Relaxed structures from a DFT study of F on O's site in amorphous In-Zn oxide (In:Zn = 1:5)

They can include metastable forms and reference structures, such as a clean host or a free molecule. Learned potentials proposed many of the starting structures, and made any amorphous part.

A periodic cell (FIn12O77Zn60, charge +1), relaxed in r2SCAN:
150
Lattice="12.2209 0 0 0 12.2209 0 0 0 12.2209" pbc="T T T"
O 3.067 0.473 0.013
O 5.195 6.821 0.01
Zn 7.65 1.21 0.106
Zn 3.466 5.873 0.325
In 4.879 11.698 0.349
O 5.574 1.81 0.385
Zn 10.416 6.099 0.482
Zn 3.531 2.239 0.639
O 2.696 4.005 0.628
Zn 6.532 5.497 0.565
O 0.162 5.794 0.6
O 0.343 10.103 0.601
O 11.898 0.616 0.692
Zn 1.445 11.828 0.748
Zn 10.311 1.922 0.814
In 10.659 11.122 0.944
Zn 0.353 3.811 0.971
O 10.367 7.974 1.097
O 9.13 0.296 1.158
O 8.415 5.827 1.182
O 7.073 9.171 1.23
In 4.932 8.534 1.296
Zn 1.207 8.571 1.304
O 2.909 7.615 1.351
Zn 8.399 7.815 1.59
O 5.34 4.746 1.906
O 10.786 3.381 1.952
O 7.94 2.793 2.063
O 4.94 10.669 2.189
In 5.892 2.808 2.334
O 3.766 2.431 2.618
Zn 2.918 4.255 2.623
Zn 9.094 4.485 2.57
Zn 0.209 5.841 2.668
O 1.967 11.775 2.671
Zn 8.539 1.058 2.799
Zn 6.694 10.218 2.907
O 0.967 4.061 2.991
O 0.625 7.76 3.003
O 10.858 10.501 2.991
O 5.63 7.629 3.114
In 10.79 8.188 3.333
O 10.634 6.021 3.445
Zn 2.604 7.55 3.417
Zn 3.479 10.807 3.435
Zn 5.13 5.839 3.5
O 8.72 8.673 3.465
Zn 0.237 11.483 3.576
O 7.57 11.809 3.582
Zn 11.43 2.614 3.703
O 3.132 5.77 3.817
In 2.597 1.333 3.914
Zn 9.13 10.628 3.913
O 0.51 1.193 4.248
O 9.728 1.63 4.206
Zn 7.098 7.953 4.34
O 2.972 9.184 4.335
O 6.222 2.181 4.35
O 8.516 4.582 4.543
Zn 6.083 0.232 4.735
O 4.064 0.02 4.759
Zn 8.065 2.741 4.782
O 6.384 9.744 4.918
Zn 1.18 4.111 4.997
O 5.302 4.907 5.205
Zn 10.347 5.154 5.173
O 2.734 2.948 5.383
Zn 4.774 3.064 5.42
O 11.525 3.612 5.505
Zn 4.635 9.135 5.464
O 0.417 10.876 5.453
O 10.885 8.265 5.56
Zn 7.103 5.165 5.829
Zn 3.455 5.712 5.847
O 9.398 11.016 5.824
Zn 1.904 9.818 5.934
O 1.243 5.775 6.011
O 7.446 7.091 6.031
Zn 0.902 0.498 6.07
In 9.805 0.794 6.095
Zn 0.206 7.299 6.064
O 4.186 7.434 6.396
Zn 11.087 10.053 6.409
Zn 9.267 7.569 6.608
O 8.471 2.224 6.685
In 7.48 10.379 6.721
O 6.384 12.148 6.667
O 3.575 10.153 6.886
In 4.246 12.144 7.037
O 11.556 0.976 7.128
O 4.822 2.098 7.141
O 10.051 5.799 7.093
Zn 11.664 2.922 7.345
Zn 5.906 7.288 7.269
O 1.258 8.379 7.335
O 2.287 0.714 7.383
Zn 9.055 4.051 7.542
Zn 6.705 2.223 7.624
O 7.144 4.279 7.61
O 3.169 4.864 7.658
In 2.898 2.735 7.762
Zn 3.168 8.355 7.784
O 6.181 9.166 7.823
O 8.998 9.179 7.781
Zn 1.186 5.245 7.897
O 11.684 10.419 8.232
O 0.979 3.337 8.446
Zn 0.143 12.211 8.64
O 10.265 3.221 8.788
F 8.109 11.441 8.871
O 5.501 6.44 8.998
Zn 7.682 8.421 9.041
Zn 0.319 8.761 8.995
Zn 3.769 5.779 9.193
Zn 6.945 5.194 9.297
In 10.241 6.42 9.258
O 8.232 6.633 9.344
Zn 5.079 9.938 9.268
O 4.635 11.836 9.271
O 0.042 5.812 9.354
O 7.106 1.863 9.537
In 9.977 10.462 9.458
O 3.75 8.488 9.587
Zn 6.473 0.067 9.728
Zn 9.254 1.726 9.701
O 10.761 8.372 9.842
O 10.602 0.322 9.868
O 3.708 2.539 10.038
O 1.275 0.056 10.148
Zn 3.083 0.578 10.137
Zn 11.585 3.965 10.056
Zn 5.411 7.654 10.536
O 6.628 9.173 10.46
Zn 5.643 2.738 10.691
O 2.674 5.566 10.709
Zn 2.244 3.612 10.836
O 0.989 8.317 10.852
Zn 12.12 1.092 11.018
O 10.163 5.151 11.019
O 6.694 4.38 11.088
Zn 0.909 6.362 11.066
Zn 2.675 9.073 11.103
O 0.423 3.007 11.364
Zn 8.586 4.18 11.433
O 9.064 2.341 11.57
O 9.644 10.183 11.552
O 6.756 11.805 11.634
Zn 11.253 8.742 11.71
Zn 7.686 10.062 11.828
O 4.123 9.827 11.982

A periodic cell (FIn12O77Zn60, charge +1), relaxed in HSE06:
150
Lattice="12.2209 0 0 0 12.2209 0 0 0 12.2209" pbc="T T T"
O 3.083 0.461 0.013
O 5.188 6.826 0.007
Zn 7.649 1.225 0.142
Zn 3.455 5.883 0.315
In 4.869 11.669 0.347
O 5.576 1.833 0.392
Zn 10.414 6.099 0.483
Zn 3.552 2.232 0.645
O 2.711 4.002 0.626
Zn 6.517 5.493 0.559
O 0.157 5.796 0.596
O 0.339 10.102 0.598
O 11.901 0.611 0.683
Zn 10.312 1.913 0.819
Zn 1.449 11.829 0.761
In 10.668 11.125 0.944
Zn 0.35 3.818 0.973
O 10.369 7.971 1.096
O 9.146 0.289 1.165
O 8.418 5.803 1.174
O 7.072 9.154 1.221
In 4.933 8.521 1.299
Zn 1.19 8.565 1.313
O 2.905 7.62 1.351
Zn 8.408 7.808 1.59
O 5.359 4.734 1.919
O 10.781 3.37 1.963
O 7.927 2.752 2.053
O 4.939 10.661 2.182
In 5.889 2.805 2.339
O 3.767 2.424 2.625
Zn 2.913 4.244 2.625
Zn 9.075 4.455 2.564
Zn 0.196 5.847 2.664
O 1.968 11.779 2.677
Zn 8.544 1.031 2.809
Zn 6.687 10.199 2.9
O 0.965 4.072 2.985
O 0.617 7.766 3.01
O 10.86 10.503 2.983
O 5.643 7.623 3.102
In 10.788 8.185 3.337
Zn 2.603 7.553 3.411
Zn 3.482 10.812 3.43
Zn 5.121 5.838 3.497
O 10.636 6.037 3.453
O 8.726 8.668 3.459
Zn 0.242 11.481 3.589
O 7.567 11.784 3.575
Zn 11.424 2.602 3.717
O 3.133 5.771 3.812
In 2.604 1.333 3.918
Zn 9.136 10.617 3.918
O 0.53 1.196 4.25
O 9.72 1.613 4.221
O 6.227 2.175 4.34
Zn 7.106 7.948 4.341
O 2.978 9.187 4.335
O 8.516 4.566 4.537
Zn 6.086 0.226 4.73
O 4.061 0.026 4.753
Zn 8.067 2.729 4.793
O 6.389 9.728 4.918
Zn 1.175 4.114 4.991
O 5.306 4.906 5.204
Zn 10.344 5.149 5.168
O 2.739 2.953 5.37
Zn 4.779 3.062 5.413
O 11.522 3.608 5.504
Zn 4.633 9.136 5.472
O 0.418 10.876 5.462
O 10.882 8.266 5.557
Zn 7.106 5.163 5.825
Zn 3.459 5.712 5.845
O 9.389 11.025 5.826
Zn 1.914 9.826 5.93
O 1.234 5.775 6.011
O 7.444 7.083 6.031
Zn 0.895 0.497 6.076
In 9.79 0.79 6.105
Zn 0.21 7.31 6.072
O 4.184 7.435 6.402
Zn 11.08 10.054 6.409
Zn 9.261 7.569 6.618
O 8.469 2.217 6.692
In 7.474 10.37 6.708
O 6.376 12.121 6.654
O 3.583 10.169 6.886
In 4.256 12.154 7.031
O 11.54 0.967 7.119
O 4.829 2.102 7.138
O 10.057 5.803 7.095
Zn 11.665 2.909 7.347
Zn 5.901 7.286 7.272
O 1.254 8.393 7.337
O 2.312 0.727 7.353
Zn 9.063 4.056 7.545
Zn 6.704 2.257 7.649
O 7.157 4.288 7.615
In 2.902 2.734 7.739
O 3.17 4.854 7.657
Zn 3.165 8.369 7.775
O 6.188 9.163 7.81
O 8.993 9.198 7.775
Zn 1.185 5.228 7.89
O 11.665 10.416 8.24
O 0.992 3.326 8.422
Zn 0.11 12.208 8.65
O 10.267 3.216 8.787
F 8.113 11.442 8.896
O 5.498 6.449 9.011
Zn 7.684 8.439 9.04
Zn 0.311 8.77 8.999
Zn 3.788 5.74 9.195
Zn 5.077 9.944 9.232
Zn 6.955 5.222 9.299
O 0.032 5.809 9.343
In 10.243 6.43 9.259
O 8.246 6.651 9.308
O 4.646 11.842 9.264
In 9.974 10.466 9.464
O 7.101 1.865 9.55
O 3.752 8.507 9.575
Zn 9.259 1.728 9.714
Zn 6.478 0.069 9.752
O 10.752 8.374 9.841
O 10.605 0.318 9.87
O 3.709 2.55 10.042
O 1.283 0.079 10.124
Zn 3.093 0.591 10.13
Zn 11.569 3.976 10.059
O 6.626 9.192 10.45
Zn 5.401 7.68 10.538
Zn 5.65 2.747 10.707
O 2.67 5.571 10.703
Zn 2.244 3.618 10.841
O 0.984 8.32 10.856
Zn 12.141 1.095 11.019
O 10.152 5.169 11.007
O 6.706 4.392 11.082
Zn 0.903 6.366 11.051
Zn 2.68 9.064 11.088
O 0.414 3.02 11.361
Zn 8.592 4.181 11.46
O 9.067 2.342 11.577
O 9.648 10.195 11.552
Zn 11.243 8.757 11.707
O 6.741 11.817 11.664
Zn 7.677 10.071 11.831
O 4.117 9.807 12.002

A periodic cell (FIn12O77Zn60, charge -1), relaxed in r2SCAN:
150
Lattice="12.2209 0 0 0 12.2209 0 0 0 12.2209" pbc="T T T"
Zn 7.691 1.254 0.205
Zn 3.472 5.9 0.254
O 5.481 1.794 0.354
In 4.865 11.674 0.376
O 11.939 0.588 0.637
Zn 3.507 2.237 0.587
O 2.783 4.037 0.571
Zn 6.563 5.482 0.649
O 0.176 5.795 0.62
Zn 10.372 6.039 0.601
O 0.382 10.091 0.579
Zn 10.348 1.886 0.712
Zn 1.469 11.801 0.733
In 10.688 11.095 0.906
Zn 0.286 3.807 0.988
O 10.385 7.964 1.109
O 9.217 0.286 1.232
O 7.049 9.13 1.18
O 8.394 5.858 1.301
Zn 1.244 8.549 1.266
In 4.919 8.502 1.335
O 2.93 7.556 1.384
Zn 8.406 7.817 1.571
O 7.883 2.608 1.89
O 10.741 3.267 1.998
O 5.359 4.743 1.997
O 4.97 10.641 2.219
In 5.851 2.763 2.281
Zn 9 4.31 2.402
O 3.729 2.42 2.578
Zn 2.964 4.289 2.567
Zn 0.292 5.902 2.657
O 2.009 11.755 2.656
Zn 8.623 1.034 2.878
O 1.018 4.102 2.907
Zn 6.755 10.166 2.876
O 0.674 7.839 2.995
O 10.88 10.495 2.971
O 5.662 7.622 3.147
In 10.81 8.225 3.331
Zn 2.613 7.553 3.449
O 8.712 8.719 3.44
Zn 3.495 10.782 3.448
O 10.759 6.102 3.459
Zn 0.273 11.442 3.532
Zn 5.145 5.845 3.573
O 7.558 11.78 3.552
Zn 11.276 2.497 3.793
O 3.146 5.769 3.843
In 2.583 1.345 3.894
Zn 9.177 10.683 3.94
O 0.49 1.171 4.163
O 6.198 2.168 4.293
O 8.546 4.545 4.294
Zn 7.153 7.946 4.364
O 3.032 9.168 4.387
O 9.588 1.59 4.459
O 4.065 0.02 4.743
Zn 6.08 0.214 4.671
Zn 8.034 2.744 4.848
Zn 1.155 4.112 4.913
O 6.403 9.729 4.933
Zn 10.311 5.141 5.077
O 2.74 2.975 5.34
O 5.32 4.93 5.289
Zn 4.803 3.075 5.411
O 11.525 3.601 5.442
O 0.493 10.825 5.396
O 10.882 8.318 5.548
Zn 4.676 9.118 5.525
Zn 7.203 5.102 5.679
O 9.402 10.998 5.836
Zn 3.411 5.688 5.863
Zn 0.841 0.474 5.989
O 1.22 5.739 6.008
O 7.484 7.001 6.04
Zn 1.927 9.754 5.976
Zn 0.082 7.197 6.072
O 4.205 7.397 6.42
Zn 11.117 10.124 6.352
In 9.47 0.835 6.541
O 6.385 12.183 6.645
O 7.637 3.41 6.67
Zn 9.321 7.582 6.652
In 7.512 10.382 6.698
O 10.118 5.839 6.964
O 3.607 10.139 6.966
In 4.195 12.192 6.981
O 11.536 0.869 7.061
O 4.795 2.109 7.12
Zn 11.697 2.813 7.247
O 2.249 0.733 7.286
Zn 5.951 7.231 7.255
O 1.241 8.291 7.3
Zn 6.717 1.889 7.568
Zn 9.163 4.141 7.611
In 2.876 2.751 7.733
O 3.139 4.891 7.684
Zn 3.111 8.206 7.779
O 6.182 9.143 7.751
O 8.942 9.13 7.831
Zn 1.097 5.246 7.913
O 11.72 10.34 8.195
O 0.966 3.327 8.392
Zn 0.155 12.162 8.576
O 10.371 3.032 8.705
Zn 4.872 10.004 8.949
O 5.519 6.54 9.043
Zn 0.286 8.637 8.953
F 8.078 11.342 8.982
O 8.44 4.934 9.163
Zn 3.832 5.746 9.206
Zn 7.567 8.628 9.161
O 4.61 11.912 9.21
O 12.113 5.799 9.349
In 10.018 10.386 9.443
Zn 9.281 1.547 9.54
O 7.02 1.776 9.503
In 9.938 6.41 9.555
O 3.643 8.562 9.565
O 10.77 8.325 9.818
O 10.668 0.197 9.857
Zn 6.443 12.176 9.877
O 3.67 2.571 9.998
Zn 11.541 3.932 10.014
Zn 6.965 5.793 10.019
O 1.304 0.037 10.077
Zn 3.09 0.61 10.114
O 8.157 7.309 10.385
O 6.343 9.54 10.401
Zn 5.281 7.927 10.592
Zn 5.63 2.73 10.655
O 2.638 5.599 10.659
Zn 2.225 3.639 10.829
Zn 8.595 3.956 10.94
O 0.944 8.273 10.858
Zn 12.164 1.07 10.965
Zn 0.818 6.307 11.032
Zn 2.575 9.139 11.093
O 10.22 5.027 11.202
O 6.637 4.305 11.276
O 9.116 2.184 11.425
O 0.421 3.002 11.367
O 9.632 10.146 11.551
Zn 11.22 8.677 11.702
Zn 7.662 10.031 11.784
O 6.792 11.839 11.787
O 3.981 9.814 12.097
O 3.057 0.454 12.202
O 5.215 6.836 12.184

A periodic cell (FIn12O77Zn60, charge -1), relaxed in HSE06:
150
Lattice="12.2209 0 0 0 12.2209 0 0 0 12.2209" pbc="T T T"
Zn 7.686 1.252 0.2
Zn 3.472 5.905 0.249
O 5.487 1.803 0.364
In 4.855 11.653 0.371
O 11.933 0.584 0.629
Zn 3.525 2.227 0.595
O 2.808 4.034 0.569
Zn 6.56 5.48 0.641
O 0.19 5.806 0.624
O 0.369 10.09 0.58
Zn 10.333 1.88 0.711
Zn 10.385 6.039 0.668
Zn 1.465 11.807 0.747
In 10.685 11.107 0.915
Zn 0.265 3.818 0.991
O 10.39 7.976 1.115
O 9.215 0.286 1.232
O 7.045 9.127 1.179
O 8.388 5.855 1.308
In 4.925 8.496 1.327
Zn 1.239 8.55 1.277
O 2.934 7.569 1.38
Zn 8.41 7.818 1.572
O 7.866 2.59 1.883
O 10.735 3.256 1.996
O 5.378 4.728 2
O 4.961 10.637 2.205
In 5.849 2.759 2.287
Zn 8.967 4.281 2.388
O 3.732 2.408 2.586
Zn 2.954 4.271 2.569
Zn 0.313 5.914 2.658
O 2.006 11.757 2.66
Zn 8.601 1.023 2.878
O 1.015 4.106 2.904
Zn 6.736 10.158 2.876
O 0.676 7.85 3.003
O 10.878 10.502 2.966
O 5.665 7.621 3.131
In 10.813 8.226 3.329
O 10.76 6.111 3.413
Zn 2.622 7.562 3.441
O 8.716 8.71 3.438
Zn 3.497 10.791 3.444
O 7.554 11.761 3.55
Zn 5.132 5.845 3.558
Zn 0.275 11.441 3.55
Zn 11.269 2.471 3.798
O 3.14 5.772 3.832
In 2.593 1.344 3.904
Zn 9.172 10.664 3.946
O 0.515 1.17 4.172
O 6.211 2.166 4.289
O 8.537 4.53 4.277
Zn 7.152 7.943 4.362
O 3.035 9.177 4.384
O 9.577 1.57 4.454
O 4.065 0.025 4.741
Zn 6.089 0.218 4.68
Zn 8.047 2.741 4.878
Zn 1.147 4.104 4.914
O 6.404 9.716 4.937
Zn 10.311 5.127 5.019
O 2.749 2.979 5.327
O 5.318 4.935 5.278
Zn 4.815 3.078 5.409
O 11.521 3.585 5.429
O 0.489 10.822 5.408
O 10.877 8.319 5.53
Zn 4.668 9.129 5.537
Zn 7.201 5.1 5.661
O 9.388 10.983 5.84
Zn 3.404 5.689 5.858
Zn 0.841 0.464 6.002
O 1.212 5.731 6.012
O 7.475 6.995 6.037
Zn 1.92 9.738 5.966
Zn 0.038 7.166 6.112
O 4.193 7.402 6.419
Zn 11.109 10.113 6.355
In 9.463 0.818 6.543
Zn 9.315 7.575 6.643
O 6.373 12.161 6.647
O 7.654 3.444 6.686
In 7.507 10.374 6.692
O 10.153 5.846 6.878
O 3.597 10.15 6.965
In 4.203 12.196 6.979
O 11.531 0.86 7.059
O 4.804 2.113 7.118
Zn 11.698 2.8 7.244
Zn 5.936 7.235 7.246
O 2.278 0.75 7.261
O 1.223 8.286 7.306
Zn 6.73 1.911 7.575
Zn 9.201 4.192 7.604
In 2.883 2.754 7.711
O 3.143 4.884 7.684
O 6.183 9.143 7.741
Zn 3.097 8.222 7.768
O 8.938 9.124 7.834
Zn 1.096 5.23 7.917
O 11.695 10.329 8.206
O 0.98 3.318 8.366
Zn 0.119 12.152 8.589
O 10.378 3.043 8.703
Zn 4.875 10.001 8.943
O 5.526 6.53 9.036
Zn 0.277 8.642 8.965
F 8.083 11.331 9.006
O 8.503 4.981 9.169
Zn 3.848 5.719 9.206
Zn 7.567 8.638 9.158
O 4.609 11.907 9.202
O 12.097 5.803 9.357
Zn 9.302 1.552 9.53
O 7.001 1.78 9.51
In 10.012 10.39 9.458
O 3.656 8.551 9.55
In 9.935 6.445 9.668
O 10.764 8.341 9.849
O 10.672 0.191 9.864
Zn 6.439 12.179 9.873
O 3.668 2.578 10.003
Zn 11.527 3.947 10.019
Zn 6.981 5.787 9.989
O 1.308 0.055 10.057
Zn 3.095 0.62 10.105
O 8.132 7.325 10.409
O 6.342 9.545 10.393
Zn 5.297 7.922 10.582
Zn 5.63 2.735 10.663
O 2.641 5.603 10.655
Zn 2.226 3.646 10.839
Zn 8.605 3.963 10.95
O 0.951 8.279 10.863
Zn 12.182 1.075 10.967
Zn 0.825 6.315 11.028
Zn 2.598 9.125 11.07
O 6.651 4.318 11.257
O 10.223 5.036 11.251
O 9.112 2.183 11.415
O 0.415 3.016 11.366
O 9.631 10.168 11.56
Zn 11.237 8.715 11.724
Zn 7.652 10.039 11.788
O 6.766 11.841 11.789
O 3.988 9.8 12.098
O 3.067 0.442 12.202
O 5.214 6.84 12.181

A periodic cell (In12O78Zn60), relaxed in r2SCAN:
150
Lattice="12.2209 0 0 0 12.2209 0 0 0 12.2209" pbc="T T T"
O 3.121 0.487 0.042
O 5.246 6.825 0.014
Zn 7.636 1.185 0.088
Zn 3.519 5.884 0.323
O 5.633 1.813 0.409
Zn 10.369 6.088 0.423
In 4.915 11.686 0.357
O 2.765 4.024 0.626
Zn 6.588 5.483 0.554
O 0.119 5.772 0.569
O 0.364 10.139 0.581
O 11.934 0.663 0.726
Zn 3.588 2.253 0.651
Zn 1.478 11.835 0.738
Zn 10.301 1.939 0.77
In 10.687 11.167 0.913
Zn 0.329 3.803 0.97
O 10.36 7.966 1.075
O 9.134 0.322 1.152
O 8.432 5.862 1.204
Zn 1.212 8.563 1.216
O 7.073 9.193 1.238
O 2.931 7.619 1.324
In 4.948 8.533 1.305
Zn 8.393 7.828 1.613
O 10.786 3.373 1.937
O 5.387 4.767 1.913
O 7.977 2.844 2.152
O 4.925 10.662 2.201
In 5.92 2.828 2.353
O 3.781 2.45 2.629
Zn 2.921 4.268 2.621
Zn 9.13 4.543 2.606
Zn 0.171 5.843 2.635
O 1.972 11.786 2.665
Zn 8.568 1.072 2.803
O 0.624 7.757 2.901
Zn 6.679 10.221 2.936
O 0.969 4.079 2.966
O 10.848 10.53 2.953
O 5.65 7.655 3.134
In 10.809 8.209 3.304
Zn 2.567 7.549 3.391
Zn 3.452 10.791 3.444
Zn 5.146 5.861 3.505
O 10.619 6.02 3.456
O 8.718 8.682 3.456
Zn 0.229 11.494 3.549
O 7.559 11.834 3.561
Zn 11.412 2.615 3.699
O 3.149 5.786 3.8
In 2.592 1.343 3.904
Zn 9.12 10.628 3.898
O 0.502 1.204 4.227
O 9.733 1.63 4.238
O 2.975 9.158 4.34
O 6.198 2.183 4.367
Zn 7.099 8.015 4.384
O 8.54 4.586 4.602
Zn 6.05 0.214 4.708
O 4.031 0.009 4.762
Zn 8.056 2.745 4.765
Zn 1.175 4.145 4.979
O 6.392 9.805 4.966
O 5.301 4.927 5.212
Zn 10.332 5.175 5.237
O 2.707 2.952 5.376
Zn 4.756 3.092 5.434
O 0.448 10.889 5.421
O 11.52 3.628 5.484
O 10.916 8.381 5.454
Zn 4.646 9.167 5.492
Zn 7.112 5.174 5.846
Zn 3.436 5.749 5.844
O 9.404 11.007 5.79
Zn 1.849 9.713 5.913
Zn 0.874 0.5 6.045
O 1.268 5.795 5.998
O 7.479 7.096 6.034
In 9.797 0.764 6.122
Zn 12.211 7.176 6.256
O 4.202 7.449 6.419
Zn 11.12 10.087 6.393
Zn 9.297 7.681 6.516
O 8.351 2.101 6.653
O 6.298 12.19 6.657
O 3.514 10.138 6.89
In 7.545 10.518 6.876
O 10.485 6.167 7.004
In 4.162 12.12 7.039
O 11.548 0.964 7.14
O 4.731 2.077 7.121
Zn 11.647 2.919 7.295
Zn 5.938 7.337 7.267
O 2.212 0.704 7.412
O 1.221 8.33 7.359
Zn 6.603 1.875 7.573
O 7.082 4.278 7.591
O 3.17 4.857 7.665
In 2.85 2.733 7.766
Zn 8.787 3.651 7.829
Zn 3.14 8.347 7.795
O 6.2 9.211 7.827
O 9.021 9.174 7.769
Zn 1.192 5.255 7.883
O 11.706 10.437 8.223
O 0.935 3.342 8.423
O 8.318 11.693 8.737
Zn 0.243 12.199 8.655
O 10.266 3.124 8.771
O 5.506 6.476 8.995
Zn 7.732 8.408 9.027
Zn 0.307 8.791 9.014
Zn 3.782 5.788 9.18
In 10.287 6.432 9.178
O 8.27 6.591 9.187
Zn 6.924 5.213 9.281
Zn 5.103 9.949 9.278
O 4.71 11.853 9.264
O 0.074 5.785 9.377
In 9.953 10.532 9.418
O 7.036 1.875 9.505
O 3.76 8.512 9.586
Zn 9.241 1.429 9.667
Zn 6.662 12.165 9.662
O 10.755 8.377 9.835
O 10.793 0.309 9.953
O 3.707 2.552 10.043
Zn 11.6 3.941 10.024
O 1.382 0.025 10.184
Zn 3.179 0.572 10.159
Zn 5.415 7.675 10.544
O 6.687 9.144 10.455
Zn 5.646 2.721 10.638
O 2.704 5.595 10.714
Zn 2.285 3.645 10.869
O 10.141 5.125 10.95
O 0.996 8.321 10.882
Zn 0.021 1.105 11.046
O 6.706 4.378 11.067
Zn 0.919 6.362 11.074
Zn 2.684 9.095 11.096
Zn 8.597 4.082 11.261
O 0.463 3.031 11.36
O 9.058 2.259 11.491
O 9.667 10.207 11.548
O 6.771 11.777 11.624
Zn 11.209 8.757 11.696
Zn 7.722 10.047 11.833
O 4.16 9.823 11.965
